Relaxed crystal structures

Sn6GeO8 (F-43m), relaxed in r2SCAN+rVV10:
{"group": "F-43m", "cell": {"a": 10.446}, "sites": [["Sn", "24f", 0.2392, 0, 0], ["Ge", "4c", 0.25, 0.25, 0.25], ["O", "16e", 0.1523, 0.1523, 0.1523], ["O", "16e", 0.8969, 0.8969, 0.8969]]}

Ge6SiO8 (F-43m), relaxed in r2SCAN+rVV10:
{"group": "F-43m", "cell": {"a": 9.809}, "sites": [["Ge", "24f", 0.2329, 0, 0], ["Si", "4c", 0.25, 0.25, 0.25], ["O", "16e", 0.1537, 0.1537, 0.1537], ["O", "16e", 0.8984, 0.8984, 0.8984]]}

Pb6GeO8 (F-43m), relaxed in r2SCAN+rVV10:
{"group": "F-43m", "cell": {"a": 10.713}, "sites": [["Pb", "24f", 0.2426, 0, 0], ["Ge", "4c", 0.25, 0.25, 0.25], ["O", "16e", 0.1548, 0.1548, 0.1548], ["O", "16e", 0.8932, 0.8932, 0.8932]]}

Pb6SiO8 (F-43m), relaxed in r2SCAN+rVV10:
{"group": "F-43m", "cell": {"a": 10.551}, "sites": [["Pb", "24f", 0.2457, 0, 0], ["Si", "4c", 0.25, 0.25, 0.25], ["O", "16e", 0.1598, 0.1598, 0.1598], ["O", "16e", 0.8917, 0.8917, 0.8917]]}
